Relaxed structures: Fm-3m PrN(100) on Ia-3 Lu2O3(100)

8 cells of PrN(100) on 1 of Lu2O3(100), with [010] along [001]; the film is strained by −1.6% and −1.6% in the plane and +1.2% along its normal. The learned potential PET-MAD placed the film on the substrate, for up to three pairs of terminations. DFT then relaxed up to 6 Å on each side of the interface, with the rest of the substrate held and the rest of the film rigid, and the same atoms of each slab alone.

The strained slab of Fm-3m PrN(100) alone (72 N and 72 Pr atoms), relaxed in r2SCAN+rVV10:
144
Lattice="10.2395 0 0 0 10.2395 0 0 0 34.56" pbc="T T F"
Pr 0.281 0.175 6.834
Pr 5.4 0.174 6.834
Pr 2.84 2.734 6.834
Pr 7.96 2.735 6.834
Pr 0.28 5.295 6.834
Pr 5.4 5.294 6.834
Pr 2.84 7.854 6.834
Pr 7.96 7.854 6.834
N 2.84 0.176 6.942
N 7.96 0.175 6.942
N 0.281 2.735 6.942
N 5.4 2.735 6.942
N 2.841 5.295 6.942
N 7.96 5.295 6.942
N 0.281 7.854 6.942
N 5.4 7.855 6.942
N 0.281 0.175 9.33
N 5.401 0.175 9.33
N 2.841 2.735 9.331
N 7.96 2.735 9.331
N 0.281 5.295 9.331
N 5.401 5.295 9.33
N 2.841 7.855 9.33
N 7.96 7.855 9.33
Pr 2.84 0.174 9.385
Pr 7.96 0.174 9.385
Pr 0.28 2.734 9.385
Pr 5.4 2.734 9.385
Pr 2.84 5.294 9.385
Pr 7.96 5.294 9.385
Pr 0.28 7.854 9.385
Pr 5.4 7.854 9.385
Pr 0.28 0.175 12.022
N 2.84 0.175 12.022
Pr 5.4 0.175 12.022
N 7.96 0.175 12.022
N 0.28 2.735 12.022
Pr 2.84 2.735 12.022
N 5.4 2.735 12.022
Pr 7.96 2.735 12.022
Pr 0.28 5.294 12.022
N 2.84 5.294 12.022
Pr 5.4 5.294 12.022
N 7.96 5.294 12.022
N 0.28 7.854 12.022
Pr 2.84 7.854 12.022
N 5.4 7.854 12.022
Pr 7.96 7.854 12.022
N 0.28 0.175 14.654
Pr 2.84 0.175 14.654
N 5.4 0.175 14.654
Pr 7.96 0.175 14.654
Pr 0.28 2.735 14.654
N 2.84 2.735 14.654
Pr 5.4 2.735 14.654
N 7.96 2.735 14.654
N 0.28 5.294 14.654
Pr 2.84 5.294 14.654
N 5.4 5.294 14.654
Pr 7.96 5.294 14.654
Pr 0.28 7.854 14.654
N 2.84 7.854 14.654
Pr 5.4 7.854 14.654
N 7.96 7.854 14.654
Pr 0.28 0.175 17.286
N 2.84 0.175 17.286
Pr 5.4 0.175 17.286
N 7.96 0.175 17.286
N 0.28 2.735 17.286
Pr 2.84 2.735 17.286
N 5.4 2.735 17.286
Pr 7.96 2.735 17.286
Pr 0.28 5.294 17.286
N 2.84 5.294 17.286
Pr 5.4 5.294 17.286
N 7.96 5.294 17.286
N 0.28 7.854 17.286
Pr 2.84 7.854 17.286
N 5.4 7.854 17.286
Pr 7.96 7.854 17.286
N 0.28 0.175 19.919
Pr 2.84 0.175 19.919
N 5.4 0.175 19.919
Pr 7.96 0.175 19.919
Pr 0.28 2.735 19.919
N 2.84 2.735 19.919
Pr 5.4 2.735 19.919
N 7.96 2.735 19.919
N 0.28 5.294 19.919
Pr 2.84 5.294 19.919
N 5.4 5.294 19.919
Pr 7.96 5.294 19.919
Pr 0.28 7.854 19.919
N 2.84 7.854 19.919
Pr 5.4 7.854 19.919
N 7.96 7.854 19.919
Pr 0.28 0.175 22.551
N 2.84 0.175 22.551
Pr 5.4 0.175 22.551
N 7.96 0.175 22.551
N 0.28 2.735 22.551
Pr 2.84 2.735 22.551
N 5.4 2.735 22.551
Pr 7.96 2.735 22.551
Pr 0.28 5.294 22.551
N 2.84 5.294 22.551
Pr 5.4 5.294 22.551
N 7.96 5.294 22.551
N 0.28 7.854 22.551
Pr 2.84 7.854 22.551
N 5.4 7.854 22.551
Pr 7.96 7.854 22.551
Pr 2.842 0.174 25.202
Pr 7.962 0.174 25.202
Pr 0.282 2.734 25.202
Pr 5.402 2.734 25.202
Pr 2.842 5.294 25.202
Pr 7.962 5.294 25.202
Pr 0.282 7.854 25.202
Pr 5.402 7.854 25.202
N 0.281 0.178 25.3
N 5.401 0.178 25.3
N 2.841 2.738 25.3
N 7.96 2.738 25.3
N 0.281 5.298 25.3
N 5.401 5.298 25.3
N 2.841 7.858 25.3
N 7.96 7.858 25.3
N 2.844 0.174 27.686
N 7.964 0.174 27.686
N 0.285 2.733 27.686
N 5.404 2.733 27.686
N 2.844 5.293 27.686
N 7.964 5.293 27.686
N 0.285 7.853 27.686
N 5.404 7.853 27.686
Pr 0.282 0.175 27.806
Pr 5.402 0.175 27.806
Pr 2.842 2.735 27.806
Pr 7.962 2.735 27.806
Pr 0.282 5.295 27.806
Pr 5.402 5.295 27.806
Pr 2.842 7.855 27.806
Pr 7.962 7.855 27.806

The interface (64 Lu, 72 N, 96 O and 72 Pr atoms), relaxed in r2SCAN+rVV10:
304
Lattice="10.2395 0 0 0 10.2395 0 0 0 60.48" pbc="T T F"
O 6.517 3.846 7.612
O 8.832 6.405 7.609
Lu 5.659 2.553 8.845
Lu 7.676 5.127 8.752
Lu 9.704 7.688 8.848
Lu 2.559 0.004 9.238
O 3.798 1.747 9.633
O 1.325 8.504 9.633
O 6.686 1.093 9.921
O 9.054 3.707 9.905
O 6.299 6.54 9.902
O 8.674 9.147 9.919
O 1.27 1.055 10.412
O 9.127 6.491 10.449
O 3.849 9.192 10.413
O 6.228 3.75 10.451
Lu 7.818 2.479 11.144
Lu 7.538 7.766 11.142
Lu 5.226 0.359 11.254
Lu 2.593 2.447 11.339
Lu 2.527 7.798 11.339
Lu 10.132 9.886 11.254
Lu 9.99 4.841 11.37
Lu 5.369 5.402 11.37
O 9.189 1.201 12.335
O 3.978 3.891 12.29
O 1.143 6.353 12.289
O 6.17 9.043 12.336
O 3.575 1.12 12.618
O 1.203 3.571 12.586
O 3.92 6.671 12.585
O 1.545 9.122 12.618
O 8.62 3.979 12.7
O 6.742 6.266 12.698
O 6.389 1.565 12.766
O 8.974 8.679 12.765
Lu 7.679 0.001 13.547
Lu 2.561 5.123 13.477
Lu 4.814 2.562 13.857
Lu 9.9 2.554 13.865
Lu 0.304 7.681 13.857
Lu 5.458 7.688 13.864
Lu 2.559 0 14.211
Lu 7.678 5.121 14.252
O 1.23 1.562 14.999
O 6.349 3.558 14.999
O 9.01 6.682 14.999
O 3.89 8.678 14.999
O 8.678 1.11 15.12
O 3.558 4.01 15.12
O 1.562 6.229 15.12
O 6.682 9.13 15.12
O 4.01 1.23 15.452
O 9.13 3.89 15.452
O 6.229 6.349 15.452
O 1.11 9.01 15.452
Lu 0 0.339 16.45
Lu 2.56 2.56 16.45
Lu 7.68 2.56 16.45
Lu 5.12 4.78 16.45
Lu 0 5.459 16.45
Lu 2.56 7.68 16.45
Lu 7.68 7.68 16.45
Lu 5.12 9.9 16.45
O 6.229 1.23 17.448
O 1.11 3.89 17.448
O 4.01 6.349 17.448
O 9.13 9.01 17.448
O 1.562 1.11 17.78
O 6.682 4.01 17.78
O 8.678 6.229 17.78
O 3.558 9.13 17.78
O 9.01 1.562 17.9
O 3.89 3.558 17.9
O 1.23 6.682 17.9
O 6.349 8.678 17.9
Lu 7.68 0 18.67
Lu 2.56 5.12 18.67
Lu 0.339 2.56 19.009
Lu 5.459 2.56 19.009
Lu 4.78 7.68 19.009
Lu 9.9 7.68 19.009
Lu 2.56 0 19.349
Lu 7.68 5.12 19.349
O 3.89 1.562 20.119
O 9.01 3.558 20.119
O 6.349 6.682 20.119
O 1.23 8.678 20.119
O 6.682 1.11 20.239
O 1.562 4.01 20.239
O 3.558 6.229 20.239
O 8.678 9.13 20.239
O 1.11 1.23 20.572
O 6.229 3.89 20.572
O 9.13 6.349 20.572
O 4.01 9.01 20.572
Lu 5.12 0.339 21.569
Lu 2.56 2.56 21.569
Lu 7.68 2.56 21.569
Lu 0 4.78 21.569
Lu 5.12 5.459 21.569
Lu 2.56 7.68 21.569
Lu 7.68 7.68 21.569
Lu 0 9.9 21.569
O 9.13 1.23 22.567
O 4.01 3.89 22.567
O 1.11 6.349 22.567
O 6.229 9.01 22.567
O 3.558 1.11 22.899
O 8.678 4.01 22.899
O 6.682 6.229 22.899
O 1.562 9.13 22.899
O 6.349 1.562 23.02
O 1.23 3.558 23.02
O 3.89 6.682 23.02
O 9.01 8.678 23.02
Lu 2.56 5.12 23.739
Lu 7.679 0 23.758
Lu 4.761 2.536 24.13
Lu 9.925 2.557 24.149
Lu 0.36 7.702 24.13
Lu 5.435 7.682 24.149
Lu 7.681 5.119 24.52
Lu 2.561 10.238 24.47
O 1.251 1.551 25.247
O 3.869 8.686 25.25
O 8.689 1.088 25.347
O 3.491 3.961 25.28
O 1.629 6.277 25.283
O 6.671 9.151 25.347
O 6.31 3.573 25.361
O 9.053 6.664 25.362
O 4.048 1.19 25.666
O 9.067 3.87 25.707
O 6.295 6.369 25.706
O 1.075 9.047 25.667
Lu 4.904 4.825 26.539
Lu 0.219 5.413 26.545
Lu 7.655 2.367 26.607
Lu 7.707 7.871 26.604
Lu 0.047 0.342 26.746
Lu 5.074 9.895 26.75
Lu 2.646 2.447 26.802
Lu 2.476 7.79 26.807
O 1.123 3.789 27.489
O 3.999 6.447 27.486
O 6.352 1.069 27.635
O 9.012 9.165 27.633
O 3.964 3.657 27.985
O 1.164 6.574 27.995
O 1.477 1.149 28.107
O 3.649 9.082 28.113
O 8.907 1.734 28.21
O 6.458 8.499 28.21
Lu 2.567 5.114 28.761
Lu 7.683 10.237 28.897
Lu 0.375 2.534 29.147
Lu 4.757 7.694 29.147
O 1.443 4.001 30.113
O 3.725 6.199 30.109
N 7.685 10.237 31.138
N 10.144 2.379 31.731
N 5.228 7.853 31.732
Pr 5.055 0.06 31.781
Pr 2.592 2.636 31.817
Pr 7.663 2.568 31.751
Pr 0.092 5.12 31.77
Pr 5.058 5.103 31.77
N 7.68 5.117 31.848
Pr 2.552 7.58 31.818
Pr 7.719 7.657 31.752
Pr 0.088 10.165 31.781
N 2.567 0.009 31.954
N 5.094 2.614 31.967
N 0.041 7.617 31.965
N 2.549 5.138 32.251
N 7.694 2.514 34.249
N 7.689 7.71 34.25
N 5.172 0.006 34.284
Pr 0.012 2.549 34.328
Pr 7.692 5.112 34.343
Pr 5.13 7.676 34.328
N 10.211 10.218 34.285
N 2.55 2.533 34.408
Pr 5.128 2.571 34.387
N 5.168 5.146 34.409
N 10.21 5.075 34.412
Pr 0.019 7.65 34.386
N 2.596 7.698 34.411
Pr 2.572 10.231 34.382
Pr 2.576 5.108 34.501
Pr 7.692 10.231 34.461
N 0.012 2.552 37.021
Pr 2.572 2.552 37.021
N 5.132 2.552 37.021
Pr 7.692 2.552 37.021
Pr 0.012 5.112 37.021
N 2.572 5.112 37.021
Pr 5.132 5.112 37.021
N 7.692 5.112 37.021
N 0.012 7.671 37.021
Pr 2.572 7.671 37.021
N 5.132 7.671 37.021
Pr 7.692 7.671 37.021
Pr 0.012 10.231 37.021
N 2.572 10.231 37.021
Pr 5.132 10.231 37.021
N 7.692 10.231 37.021
Pr 0.012 2.552 39.653
N 2.572 2.552 39.653
Pr 5.132 2.552 39.653
N 7.692 2.552 39.653
N 0.012 5.112 39.653
Pr 2.572 5.112 39.653
N 5.132 5.112 39.653
Pr 7.692 5.112 39.653
Pr 0.012 7.671 39.653
N 2.572 7.671 39.653
Pr 5.132 7.671 39.653
N 7.692 7.671 39.653
N 0.012 10.231 39.653
Pr 2.572 10.231 39.653
N 5.132 10.231 39.653
Pr 7.692 10.231 39.653
N 0.012 2.552 42.286
Pr 2.572 2.552 42.286
N 5.132 2.552 42.286
Pr 7.692 2.552 42.286
Pr 0.012 5.112 42.286
N 2.572 5.112 42.286
Pr 5.132 5.112 42.286
N 7.692 5.112 42.286
N 0.012 7.671 42.286
Pr 2.572 7.671 42.286
N 5.132 7.671 42.286
Pr 7.692 7.671 42.286
Pr 0.012 10.231 42.286
N 2.572 10.231 42.286
Pr 5.132 10.231 42.286
N 7.692 10.231 42.286
Pr 0.012 2.552 44.918
N 2.572 2.552 44.918
Pr 5.132 2.552 44.918
N 7.692 2.552 44.918
N 0.012 5.112 44.918
Pr 2.572 5.112 44.918
N 5.132 5.112 44.918
Pr 7.692 5.112 44.918
Pr 0.012 7.671 44.918
N 2.572 7.671 44.918
Pr 5.132 7.671 44.918
N 7.692 7.671 44.918
N 0.012 10.231 44.918
Pr 2.572 10.231 44.918
N 5.132 10.231 44.918
Pr 7.692 10.231 44.918
N 0.012 2.552 47.55
Pr 2.572 2.552 47.55
N 5.132 2.552 47.55
Pr 7.692 2.552 47.55
Pr 0.012 5.112 47.55
N 2.572 5.112 47.55
Pr 5.132 5.112 47.55
N 7.692 5.112 47.55
N 0.012 7.671 47.55
Pr 2.572 7.671 47.55
N 5.132 7.671 47.55
Pr 7.692 7.671 47.55
Pr 0.012 10.231 47.55
N 2.572 10.231 47.55
Pr 5.132 10.231 47.55
N 7.692 10.231 47.55
Pr 0.014 2.552 50.201
Pr 5.134 2.552 50.201
Pr 2.574 5.112 50.201
Pr 7.694 5.112 50.201
Pr 0.014 7.671 50.201
Pr 5.134 7.671 50.201
Pr 2.574 10.231 50.201
Pr 7.694 10.231 50.201
N 2.573 2.555 50.3
N 7.692 2.555 50.3
N 0.013 5.115 50.3
N 5.133 5.115 50.3
N 2.573 7.675 50.3
N 7.692 7.675 50.3
N 0.013 10.235 50.3
N 5.133 10.235 50.3
N 0.017 2.551 52.686
N 5.136 2.551 52.686
N 2.577 5.111 52.686
N 7.696 5.111 52.686
N 0.017 7.671 52.686
N 5.136 7.671 52.686
N 2.577 10.23 52.686
N 7.696 10.23 52.686
Pr 2.574 2.552 52.805
Pr 7.694 2.552 52.805
Pr 0.014 5.112 52.805
Pr 5.134 5.112 52.805
Pr 2.574 7.672 52.805
Pr 7.694 7.672 52.805
Pr 0.014 10.232 52.805
Pr 5.134 10.232 52.805
